Relaxed surfaces of Zr4NbB8CdTlHg (P31m)

Miller indices refer to the conventional cell with roughly a = 5.5 Å, c = 24.1 Å. A slab's termination, or an adsorbate's site, needn't be the most stable one. Unless it was free, the lattice is the bulk crystal's, which may come from another functional.

A (2-1-11) slab (96 B, 12 Cd, 12 Hg, 12 Nb, 12 Tl and 48 Zr atoms), relaxed in r2SCAN with the first 72 atoms held:
192
Lattice="9.5416 0 0 4.7708 24.3149 0 0 0 25.7174" pbc="T T F"
B 3.181 4.663 11.041
B 6.361 4.663 11.041
B 9.542 4.656 11.04
B 6.361 21.819 11.149
B 9.542 21.819 11.149
B 12.722 21.819 11.149
Tl 3.181 8.885 11.523
Tl 6.361 8.885 11.523
Cd 9.542 8.947 11.53
Nb 4.771 16.667 11.508
Nb 7.932 16.671 11.475
Nb 11.151 16.671 11.475
B 1.59 1.032 11.551
B 4.771 1.032 11.551
B 7.951 1.032 11.551
Zr 4.771 19.947 11.859
Zr 7.952 19.947 11.86
Zr 11.131 19.947 11.86
B 1.591 4.561 11.954
B 4.771 4.561 11.953
B 7.951 4.561 11.954
Cd 3.181 14.143 12.122
Cd 6.361 14.143 12.122
Tl 9.542 14.226 12.132
Zr 4.771 23.479 12.262
Zr 7.951 23.479 12.263
Zr 11.132 23.479 12.263
B 6.361 18.091 12.572
B 9.542 18.072 12.57
B 12.722 18.091 12.572
Zr 3.18 2.689 12.664
Zr 6.361 2.689 12.664
Zr 9.542 2.689 12.665
Hg 4.771 11.472 12.737
Hg 7.947 11.471 12.744
Hg 11.136 11.471 12.744
Zr 9.542 6.146 13.045
B 6.361 21.609 12.973
B 9.542 21.609 12.973
B 12.722 21.609 12.973
Zr 3.192 6.143 13.065
Zr 6.35 6.143 13.065
B 1.59 0.823 13.376
B 4.771 0.823 13.376
B 7.951 0.823 13.376
B 4.771 17.98 13.486
B 7.953 17.98 13.483
B 11.13 17.98 13.483
B 4.771 4.344 13.777
B 1.59 4.351 13.778
B 7.951 4.351 13.778
B 4.771 21.507 13.886
B 7.951 21.507 13.886
B 11.132 21.507 13.886
Nb 6.38 16.359 14.212
Nb 9.542 16.355 14.245
Nb 12.703 16.359 14.212
B 3.18 0.72 14.288
B 6.361 0.72 14.288
B 9.542 0.72 14.288
Cd 4.771 8.635 14.266
Tl 7.951 8.572 14.259
Tl 11.132 8.572 14.259
Zr 6.36 19.635 14.597
Zr 9.542 19.635 14.595
Zr 12.723 19.635 14.597
B 3.18 4.249 14.691
B 6.362 4.249 14.691
B 9.542 4.249 14.69
Cd 7.951 13.831 14.859
Cd 11.132 13.831 14.859
Tl 4.771 13.914 14.868
Zr 3.178 6.562 7.554
Zr 6.364 6.563 7.554
Zr 9.542 6.594 7.57
B 6.361 22.182 7.848
B 9.542 22.183 7.847
B 12.723 22.182 7.848
B 1.591 1.392 8.24
B 4.771 1.392 8.241
B 7.951 1.392 8.24
B 4.771 18.37 8.231
B 7.95 18.376 8.233
B 11.133 18.376 8.233
B 4.771 22.079 8.333
B 7.951 22.078 8.332
B 11.132 22.078 8.332
B 1.588 5.137 8.433
B 4.771 5.129 8.428
B 7.953 5.137 8.433
Tl 7.917 9.188 8.393
Tl 11.166 9.187 8.393
Cd 4.771 9.155 8.491
B 3.18 1.369 8.752
B 6.361 1.369 8.752
B 9.541 1.371 8.751
Nb 6.366 16.973 8.885
Nb 9.542 16.98 8.884
Nb 12.717 16.973 8.885
Zr 6.359 20.075 9.02
Zr 9.542 20.079 9.021
Zr 12.724 20.075 9.02
Hg 3.188 11.742 9.073
Hg 6.353 11.742 9.073
Hg 9.541 11.85 9.062
Tl 4.771 14.4 9.091
B 3.178 4.928 9.231
B 6.364 4.928 9.231
B 9.542 4.93 9.23
Cd 7.968 14.389 9.217
Cd 11.115 14.389 9.217
Zr 6.361 23.773 9.553
Zr 9.542 23.772 9.553
Zr 12.723 23.773 9.553
Zr 1.589 3.065 9.918
Zr 4.771 3.065 9.917
Zr 7.953 3.065 9.918
B 4.771 18.363 9.947
B 7.952 18.375 9.946
B 11.131 18.375 9.946
B 4.771 21.874 10.22
B 7.951 21.874 10.22
B 11.133 21.874 10.22
Zr 1.579 6.525 10.372
Zr 4.771 6.525 10.354
Zr 7.962 6.525 10.372
B 3.181 1.15 10.642
B 6.361 1.15 10.642
B 9.542 1.15 10.642
B 6.359 18.296 10.811
B 9.542 18.291 10.813
B 12.725 18.296 10.811
Zr 6.361 23.163 14.992
Zr 9.542 23.163 14.992
Zr 12.722 23.163 14.992
B 4.771 17.796 15.263
B 7.952 17.806 15.269
B 11.132 17.806 15.269
Zr 1.591 2.328 15.355
Zr 4.771 2.331 15.357
Zr 7.951 2.328 15.355
Hg 9.541 11.226 15.45
Hg 3.217 11.074 15.591
Hg 6.324 11.074 15.591
B 4.771 21.295 15.737
B 7.951 21.295 15.736
B 11.132 21.295 15.736
Zr 1.576 5.726 15.913
Zr 4.771 5.744 15.896
Zr 7.966 5.726 15.913
B 3.181 0.504 16.113
B 6.361 0.504 16.113
B 9.542 0.503 16.113
B 6.363 17.707 16.127
B 9.542 17.714 16.133
B 12.721 17.707 16.127
B 3.181 3.971 16.6
B 6.361 3.971 16.6
B 9.542 3.96 16.602
B 6.361 21.21 16.612
B 9.542 21.21 16.611
B 12.722 21.21 16.612
B 1.591 0.382 16.997
B 4.771 0.381 16.996
B 7.951 0.382 16.997
Nb 4.771 16.171 16.995
Nb 7.955 16.161 16.984
Nb 11.129 16.161 16.984
Cd 9.542 8.251 17.133
B 1.591 3.721 17.343
B 4.771 3.732 17.344
B 7.95 3.721 17.343
Tl 3.147 8.242 17.334
Tl 6.395 8.242 17.335
Zr 4.771 19.238 17.359
Zr 7.952 19.242 17.359
Zr 11.131 19.242 17.359
Cd 3.188 13.654 17.673
Cd 6.354 13.654 17.673
Zr 4.771 22.869 17.654
Zr 7.952 22.87 17.654
Zr 11.131 22.87 17.654
B 6.366 17.491 17.832
B 9.542 17.491 17.833
B 12.717 17.491 17.832
Tl 9.542 13.571 17.924
Zr 3.181 2.032 18.057
Zr 6.36 2.032 18.057
Zr 9.541 2.028 18.058
Hg 7.955 10.767 18.228
Hg 11.127 10.767 18.228
Hg 4.77 11.28 18.632

A (2-1-11) slab (96 B, 12 Cd, 12 Hg, 12 Nb, 12 Tl and 48 Zr atoms), relaxed in r2SCAN with the first 72 atoms held:
192
Lattice="9.5416 0 0 4.7708 24.3149 0 0 0 25.8548" pbc="T T F"
B 1.59 1.447 10.948
B 4.771 1.447 10.948
B 7.951 1.447 10.948
B 4.771 18.604 11.059
B 7.953 18.604 11.055
B 11.13 18.604 11.055
B 4.771 4.968 11.35
B 1.59 4.975 11.35
B 7.951 4.975 11.35
B 4.771 22.131 11.458
B 7.951 22.131 11.458
B 11.132 22.131 11.458
Tl 7.951 9.197 11.832
Tl 11.132 9.197 11.832
Cd 4.771 9.259 11.839
Nb 6.38 16.983 11.784
Nb 9.542 16.979 11.818
Nb 12.703 16.983 11.784
B 3.18 1.344 11.861
B 6.361 1.344 11.861
B 9.542 1.344 11.861
Zr 6.36 20.259 12.169
Zr 9.542 20.259 12.168
Zr 12.723 20.259 12.169
B 3.18 4.873 12.263
B 6.362 4.873 12.263
B 9.542 4.873 12.262
Tl 4.771 14.538 12.441
Cd 7.951 14.455 12.431
Cd 11.132 14.455 12.431
Zr 6.361 23.791 12.572
Zr 9.542 23.791 12.572
Zr 12.722 23.791 12.572
B 4.771 18.384 12.879
B 7.951 18.403 12.881
B 11.132 18.403 12.881
Zr 1.591 3.001 12.973
Zr 4.771 3.001 12.974
Zr 7.951 3.001 12.973
Hg 9.542 11.784 13.046
Hg 3.176 11.783 13.053
Hg 6.365 11.783 13.053
B 4.771 21.921 13.283
B 7.951 21.921 13.283
B 11.132 21.921 13.283
Zr 1.579 6.455 13.374
Zr 4.771 6.458 13.354
Zr 7.963 6.455 13.374
B 3.181 1.135 13.685
B 6.361 1.135 13.685
B 9.542 1.135 13.685
B 6.359 18.292 13.792
B 9.542 18.292 13.795
B 12.724 18.292 13.792
B 3.181 4.663 14.087
B 6.361 4.663 14.087
B 9.542 4.656 14.086
B 6.361 21.819 14.195
B 9.542 21.819 14.195
B 12.722 21.819 14.195
Nb 7.932 16.671 14.521
Nb 11.151 16.671 14.521
B 1.59 1.032 14.597
B 4.771 1.032 14.597
B 7.951 1.032 14.597
Tl 3.181 8.885 14.569
Tl 6.361 8.885 14.569
Cd 9.542 8.947 14.576
Nb 4.771 16.667 14.554
Zr 4.771 19.947 14.905
Zr 7.952 19.947 14.906
Zr 11.131 19.947 14.906
Hg 3.138 12.653 7.021
Hg 6.415 12.656 7.023
Hg 9.544 11.994 7.089
Zr 1.591 3.563 7.576
Zr 4.771 3.567 7.577
Zr 7.95 3.563 7.576
Zr 1.599 6.882 7.841
Zr 4.769 6.872 7.827
Zr 7.94 6.883 7.842
B 4.771 22.504 8.173
B 7.951 22.503 8.174
B 11.132 22.503 8.174
B 3.18 1.905 8.311
B 6.361 1.905 8.311
B 9.541 1.905 8.311
B 6.361 18.698 8.517
B 9.541 18.687 8.514
B 12.721 18.698 8.517
B 3.18 5.209 8.639
B 6.361 5.209 8.639
B 9.541 5.21 8.632
B 6.361 22.432 8.645
B 9.542 22.431 8.646
B 12.722 22.432 8.645
Tl 3.167 9.497 8.694
Tl 6.381 9.499 8.695
Cd 9.544 9.459 8.794
B 1.59 1.695 9.081
B 4.771 1.694 9.079
B 7.951 1.695 9.081
Nb 4.771 17.29 9.162
Nb 7.942 17.286 9.161
Nb 11.142 17.286 9.161
Zr 4.771 20.395 9.31
Zr 7.954 20.389 9.311
Zr 11.129 20.389 9.311
Tl 9.542 14.722 9.359
B 1.59 5.126 9.52
B 4.77 5.123 9.521
B 7.95 5.126 9.52
Cd 3.214 14.711 9.475
Cd 6.33 14.711 9.473
Zr 4.771 24.178 9.817
Zr 7.951 24.18 9.816
Zr 11.131 24.18 9.816
Hg 4.781 12.045 9.926
Hg 7.955 12.042 10.113
Hg 11.148 12.045 10.103
B 6.36 18.685 10.231
B 9.542 18.671 10.231
B 12.724 18.686 10.232
Zr 3.179 3.331 10.29
Zr 6.362 3.331 10.29
Zr 9.542 3.332 10.29
B 6.362 22.218 10.525
B 9.542 22.218 10.525
B 12.721 22.218 10.525
Zr 3.192 6.755 10.572
Zr 6.348 6.755 10.571
Zr 9.54 6.761 10.557
B 1.592 4.57 15.003
B 4.772 4.569 15.003
B 7.953 4.569 15.004
Cd 3.166 14.101 15.078
Cd 6.358 14.108 15.067
Tl 9.533 14.132 15.063
Zr 4.771 23.442 15.256
Zr 7.951 23.443 15.255
Zr 11.133 23.443 15.255
B 6.362 18.121 15.577
B 9.543 18.111 15.573
B 12.724 18.12 15.578
Zr 3.182 2.615 15.752
Zr 6.362 2.616 15.752
Zr 9.543 2.621 15.758
B 6.361 21.605 16.039
B 9.542 21.606 16.039
B 12.723 21.605 16.039
Zr 3.197 6.205 16.144
Zr 6.352 6.201 16.145
Zr 9.548 6.225 16.109
B 4.774 18.027 16.441
B 7.956 18.027 16.435
B 11.135 18.026 16.435
B 1.591 0.746 16.455
B 4.771 0.745 16.455
B 7.952 0.746 16.455
Hg 8.81 11.399 16.523
Hg 2.457 11.45 16.505
Hg 5.648 11.336 16.611
B 4.773 4.335 16.883
B 1.593 4.363 16.886
B 7.955 4.363 16.886
B 4.772 21.512 16.909
B 7.952 21.514 16.91
B 11.133 21.514 16.91
B 3.181 0.522 17.236
B 6.362 0.522 17.236
B 9.542 0.522 17.236
Cd 4.778 8.667 17.337
Nb 6.374 16.489 17.288
Nb 9.549 16.497 17.304
Nb 12.722 16.487 17.292
B 3.183 4.289 17.384
B 6.364 4.288 17.385
B 9.545 4.319 17.384
Tl 11.185 8.748 17.44
Tl 7.941 8.722 17.46
Cd 7.995 13.974 17.746
Cd 11.107 13.973 17.748
Zr 6.362 19.56 17.663
Zr 9.545 19.561 17.662
Zr 12.727 19.56 17.663
Tl 4.795 13.952 17.757
Zr 6.361 23.188 17.952
Zr 9.542 23.188 17.952
Zr 12.723 23.188 17.952
B 4.775 17.809 18.143
B 7.957 17.816 18.144
B 11.135 17.817 18.144

A (2-1-12) slab (96 B, 12 Cd, 12 Hg, 12 Nb, 12 Tl and 48 Zr atoms), relaxed in r2SCAN with the first 78 atoms held:
192
Lattice="9.5416 0 0 0 24.7785 0 0 0 25.594" pbc="T T F"
Nb 1.61 15.85 10.836
Nb 7.932 15.85 10.836
Nb 4.771 15.842 10.869
B 1.59 24.667 10.975
B 4.771 24.668 10.975
B 7.951 24.667 10.975
B 0 21.002 11.081
B 3.18 21.002 11.081
B 6.361 21.002 11.081
Zr 0 5.216 11.234
Tl 0 13.347 11.219
Cd 3.181 13.266 11.2
Cd 6.361 13.266 11.2
Zr 3.192 5.211 11.254
Zr 6.35 5.211 11.254
Hg 1.594 10.542 11.523
Hg 4.771 10.543 11.516
Hg 7.947 10.542 11.523
Zr 1.589 19.063 11.581
Zr 4.771 19.063 11.58
Zr 7.952 19.063 11.581
B 4.771 3.345 11.763
B 1.59 3.351 11.764
B 7.951 3.351 11.764
B 0 24.464 11.87
B 3.18 24.464 11.87
B 6.361 24.464 11.87
B 0 17.122 12.079
B 3.181 17.14 12.084
B 6.361 17.14 12.084
Zr 1.59 22.529 12.371
Zr 4.771 22.529 12.371
Zr 7.951 22.529 12.371
B 0 3.149 12.659
B 3.18 3.149 12.661
B 6.362 3.149 12.661
Tl 1.59 7.494 12.709
Tl 7.951 7.494 12.709
Cd 4.771 7.555 12.723
B 0 20.593 12.871
B 3.181 20.593 12.871
B 6.361 20.593 12.871
B 1.588 16.93 12.976
B 4.771 16.929 12.98
B 7.953 16.93 12.976
Zr 1.591 1.21 13.159
Zr 4.771 1.209 13.16
Zr 7.951 1.21 13.159
Nb 3.161 15.237 13.522
Nb 6.38 15.237 13.522
Nb 0 15.23 13.554
B 0 24.055 13.661
B 3.181 24.055 13.66
B 6.361 24.055 13.66
B 1.59 20.39 13.767
B 4.771 20.39 13.766
B 7.951 20.39 13.767
Zr 1.579 4.599 13.939
Zr 4.771 4.603 13.92
Zr 7.963 4.599 13.939
Cd 1.59 12.653 13.886
Tl 4.771 12.735 13.904
Cd 7.951 12.653 13.886
Hg 0 9.931 14.202
Hg 3.176 9.929 14.209
Hg 6.365 9.929 14.209
Zr 0 18.451 14.265
Zr 3.181 18.451 14.266
Zr 6.36 18.451 14.266
B 0 2.732 14.449
B 3.181 2.738 14.45
B 6.361 2.738 14.45
B 1.59 23.852 14.556
B 4.771 23.852 14.556
B 7.951 23.852 14.556
B 1.59 16.527 14.769
B 4.771 16.509 14.765
B 7.951 16.527 14.769
B 1.589 17.916 7.807
B 4.771 17.912 7.802
B 7.952 17.916 7.807
Zr 1.591 2.392 7.873
Zr 4.771 2.39 7.875
Zr 7.951 2.392 7.873
B 0 21.729 7.861
B 3.181 21.728 7.862
B 6.361 21.728 7.862
Tl 4.771 13.894 8.154
Cd 1.551 13.861 8.288
Cd 7.991 13.861 8.288
Nb 0 16.442 8.293
Nb 3.172 16.449 8.285
Nb 6.369 16.449 8.285
B 1.591 21.608 8.321
B 4.771 21.608 8.322
B 7.951 21.608 8.321
B 0 0.654 8.408
B 3.18 0.653 8.408
B 6.361 0.653 8.408
Zr 1.595 5.662 8.529
Zr 4.771 5.665 8.522
Zr 7.946 5.662 8.529
Hg 0 11.072 8.673
Hg 3.148 11.237 8.684
Hg 6.393 11.237 8.684
Zr 0 19.511 8.774
Zr 3.183 19.506 8.773
Zr 6.359 19.506 8.773
B 1.59 0.353 9.147
B 4.771 0.352 9.145
B 7.951 0.353 9.147
B 0 3.909 9.119
B 3.181 3.912 9.122
B 6.361 3.912 9.122
Tl 3.148 8.261 9.349
Tl 6.394 8.261 9.349
B 1.588 17.714 9.508
B 4.771 17.7 9.505
B 7.953 17.714 9.508
Cd 0 8.175 9.715
Zr 0 23.224 9.674
Zr 3.181 23.225 9.674
Zr 6.361 23.225 9.674
B 1.591 3.72 9.982
B 4.771 3.719 9.981
B 7.951 3.72 9.982
B 1.591 21.195 10.165
B 4.771 21.194 10.165
B 7.951 21.195 10.165
B 0 17.531 10.358
B 3.182 17.535 10.355
B 6.359 17.535 10.355
Zr 0 1.841 10.534
Zr 3.18 1.84 10.535
Zr 6.362 1.84 10.535
Zr 0 21.885 15.001
Zr 3.18 21.885 15.001
Zr 6.361 21.885 15.001
B 4.771 2.553 15.349
B 1.591 2.551 15.352
B 7.95 2.551 15.352
Cd 0 7.04 15.375
Tl 3.18 7.057 15.378
Tl 6.361 7.057 15.378
B 0 16.353 15.597
B 3.182 16.351 15.59
B 6.359 16.351 15.59
B 1.59 19.969 15.577
B 4.771 19.969 15.578
B 7.951 19.969 15.577
Zr 0 0.526 15.885
Zr 3.181 0.524 15.882
Zr 6.361 0.524 15.882
Nb 1.595 14.724 16.274
Nb 4.771 14.724 16.292
Nb 7.947 14.724 16.274
B 0 19.782 16.432
B 3.181 19.781 16.433
B 6.361 19.781 16.433
B 1.59 23.365 16.373
B 4.771 23.365 16.373
B 7.951 23.365 16.373
Zr 0 4.102 16.616
Zr 3.193 4.093 16.64
Zr 6.349 4.093 16.64
Cd 3.213 12.094 16.694
Cd 6.329 12.094 16.694
Tl 0 12.099 16.786
Zr 1.589 17.748 16.973
Zr 4.771 17.746 16.972
Zr 7.952 17.748 16.973
B 0 23.055 17.124
B 3.181 23.055 17.124
B 6.361 23.055 17.124
B 4.771 2.141 17.187
B 1.59 2.155 17.191
B 7.952 2.155 17.191
B 0 15.949 17.266
B 3.178 15.953 17.265
B 6.363 15.953 17.265
Hg 1.591 9.457 17.497
Hg 4.771 9.464 17.472
Hg 7.95 9.457 17.497
B 3.181 2.045 17.671
B 6.361 2.045 17.671
B 0 2.059 17.676
Zr 1.59 21.334 17.653
Zr 4.771 21.334 17.652
Zr 7.952 21.334 17.653
Cd 4.771 6.492 18.015
Tl 1.596 6.535 18.12
Tl 7.946 6.535 18.12

A (2-1-14) slab (120 B, 15 Cd, 15 Hg, 15 Nb, 15 Tl and 60 Zr atoms), relaxed in r2SCAN with the first 87 atoms held:
240
Lattice="9.5416 0 0 0 26.5522 0 0 0 27.4319" pbc="T T F"
Zr 1.591 1.319 11.478
Zr 4.771 1.319 11.479
Zr 7.951 1.319 11.478
B 0 25.877 11.578
B 3.181 25.877 11.578
B 6.361 25.877 11.578
Hg 1.594 10.789 11.763
Hg 4.771 10.792 11.757
Hg 7.947 10.789 11.763
Cd 3.181 13.523 11.998
Cd 6.361 13.523 11.998
Tl 0 13.599 12.033
B 0 17.893 11.975
B 3.182 17.894 11.972
B 6.359 17.894 11.972
Nb 1.61 16.127 12.164
Nb 4.771 16.113 12.195
Nb 7.932 16.127 12.164
Tl 1.59 7.564 12.308
Cd 4.771 7.622 12.334
Tl 7.951 7.564 12.308
B 1.59 25.497 12.414
B 4.771 25.497 12.413
B 7.951 25.497 12.414
Zr 0 23.501 12.512
Zr 3.181 23.501 12.512
Zr 6.361 23.501 12.512
B 1.59 21.503 12.61
B 4.771 21.503 12.61
B 7.951 21.503 12.61
Zr 1.579 4.481 12.927
Zr 4.771 4.489 12.909
Zr 7.963 4.481 12.927
B 0 2.55 13.048
B 3.181 2.555 13.051
B 6.361 2.555 13.051
B 0 21.123 13.446
B 3.18 21.123 13.446
B 6.361 21.123 13.446
Zr 1.589 19.123 13.544
Zr 4.771 19.124 13.542
Zr 7.952 19.123 13.544
B 0 17.121 13.639
B 3.181 17.138 13.647
B 6.361 17.138 13.647
B 1.591 2.176 13.888
B 4.771 2.177 13.887
B 7.951 2.176 13.888
Zr 0 0.176 13.985
Zr 3.18 0.176 13.984
Zr 6.361 0.176 13.984
B 1.59 24.734 14.084
B 4.771 24.734 14.084
B 7.951 24.734 14.084
Hg 0 9.649 14.263
Hg 3.176 9.646 14.269
Hg 6.365 9.646 14.269
Cd 1.59 12.38 14.504
Cd 7.951 12.38 14.504
Tl 4.771 12.456 14.539
B 1.588 16.751 14.478
B 4.771 16.75 14.482
B 7.953 16.751 14.478
Nb 0 14.97 14.701
Nb 3.161 14.984 14.67
Nb 6.38 14.984 14.67
Tl 3.181 6.422 14.814
Tl 6.361 6.422 14.814
Cd 0 6.479 14.84
B 0 24.354 14.92
B 3.18 24.354 14.92
B 6.361 24.354 14.92
Zr 1.59 22.358 15.018
Zr 4.771 22.358 15.018
Zr 7.951 22.358 15.018
B 0 20.36 15.116
B 3.181 20.36 15.116
B 6.361 20.36 15.116
Zr 0 3.346 15.415
Zr 3.192 3.338 15.433
Zr 6.35 3.338 15.433
B 1.59 1.412 15.557
B 4.771 1.407 15.555
B 7.951 1.412 15.557
B 1.59 19.98 15.952
B 4.771 19.98 15.952
B 7.951 19.98 15.952
Zr 0 25.691 7.577
Zr 3.181 25.691 7.577
Zr 6.361 25.691 7.577
Zr 1.587 6.484 7.729
Zr 4.771 6.497 7.739
Zr 7.954 6.484 7.729
B 1.59 23.873 7.737
B 4.771 23.874 7.737
B 7.951 23.873 7.737
B 0 4.824 8.144
B 3.181 4.83 8.146
B 6.361 4.83 8.146
B 0 23.414 8.376
B 3.181 23.415 8.377
B 6.361 23.415 8.377
Zr 1.591 21.425 8.571
Zr 4.771 21.423 8.571
Zr 7.951 21.425 8.571
B 1.593 4.411 8.847
B 4.771 4.409 8.844
B 7.949 4.411 8.847
B 0 19.472 8.753
B 3.182 19.474 8.751
B 6.36 19.474 8.751
Zr 0 2.454 8.997
Zr 3.183 2.455 8.995
Zr 6.359 2.455 8.995
Tl 3.141 8.949 8.978
Tl 6.4 8.949 8.978
Hg 0 11.889 9.043
B 1.59 0.435 9.083
B 4.771 0.434 9.083
B 7.951 0.435 9.083
Hg 3.121 12.013 9.088
Hg 6.421 12.013 9.088
Cd 0 8.815 9.269
Tl 4.771 14.772 9.296
B 1.591 19.001 9.286
B 4.771 18.999 9.29
B 7.95 19.001 9.286
Cd 1.557 14.74 9.358
Cd 7.985 14.74 9.358
Nb 0 17.311 9.688
Nb 3.168 17.31 9.694
Nb 6.373 17.31 9.694
B 0 0.067 9.889
B 3.18 0.067 9.89
B 6.361 0.067 9.89
B 0 22.629 10.096
B 3.181 22.629 10.096
B 6.361 22.629 10.096
Zr 1.591 24.645 10.054
Zr 4.771 24.644 10.054
Zr 7.951 24.645 10.054
Zr 0 5.686 10.388
Zr 3.198 5.686 10.398
Zr 6.343 5.686 10.398
B 1.591 3.71 10.535
B 4.771 3.708 10.536
B 7.95 3.71 10.535
B 1.59 22.241 10.92
B 4.771 22.242 10.921
B 7.951 22.241 10.92
Zr 0 20.273 11.08
Zr 3.181 20.27 11.08
Zr 6.361 20.27 11.08
B 1.59 18.265 11.169
B 4.771 18.253 11.161
B 7.952 18.265 11.169
B 0 3.321 11.352
B 3.18 3.323 11.354
B 6.362 3.323 11.354
Zr 0 17.971 15.998
Zr 3.181 17.97 15.999
Zr 6.36 17.97 15.999
B 1.59 16.013 16.169
B 4.771 16.002 16.163
B 7.951 16.013 16.169
B 0 1.045 16.384
B 3.179 1.046 16.388
B 6.363 1.046 16.388
Zr 1.591 25.575 16.441
Zr 4.771 25.574 16.442
Zr 7.951 25.575 16.441
B 0 23.594 16.617
B 3.181 23.595 16.617
B 6.361 23.595 16.617
Tl 0 11.115 16.95
Cd 3.211 11.077 16.943
Cd 6.331 11.077 16.943
B 0 15.623 16.992
B 3.181 15.625 16.988
B 6.361 15.625 16.988
Nb 1.611 13.799 17.099
Nb 4.771 13.799 17.123
Nb 7.93 13.799 17.099
Hg 4.771 8.286 17.194
Tl 1.592 5.321 17.321
Cd 4.771 5.322 17.345
Tl 7.95 5.321 17.321
Hg 1.621 8.326 17.271
Hg 7.921 8.326 17.271
B 4.771 23.222 17.45
B 1.591 23.223 17.451
B 7.951 23.223 17.451
Zr 0 21.16 17.554
Zr 3.18 21.158 17.554
Zr 6.361 21.158 17.554
B 1.59 19.165 17.65
B 4.771 19.164 17.652
B 7.951 19.165 17.65
Zr 1.578 2.136 17.995
Zr 4.771 2.149 17.975
Zr 7.964 2.136 17.995
B 0 0.257 18.081
B 3.181 0.264 18.084
B 6.361 0.264 18.084
B 0 18.722 18.31
B 3.181 18.721 18.311
B 6.36 18.721 18.311
Zr 1.589 16.848 18.53
Zr 4.771 16.848 18.53
Zr 7.952 16.848 18.53
B 0 14.87 18.733
B 1.59 26.376 18.731
B 4.771 26.382 18.735
B 7.952 26.376 18.731
B 3.179 14.883 18.757
B 6.363 14.883 18.757
Zr 0 24.549 18.984
Zr 3.181 24.553 18.986
Zr 6.36 24.553 18.986
B 1.591 22.468 19.201
B 4.771 22.469 19.199
B 7.951 22.468 19.201
B 1.588 14.385 19.349
B 7.954 14.385 19.349
Nb 0 12.721 19.441
Nb 3.143 12.723 19.414
Nb 6.398 12.723 19.414
B 4.771 14.348 19.353
B 0 22.274 19.648
B 3.181 22.274 19.647
B 6.361 22.274 19.647
Cd 0 4.246 19.816
Cd 1.558 10.124 19.768
Tl 4.771 10.125 19.843
Cd 7.984 10.124 19.768
Tl 3.157 4.278 19.903
Tl 6.385 4.278 19.903
Hg 3.185 7.276 20.146
Hg 6.357 7.276 20.146
Hg 0 7.205 20.221
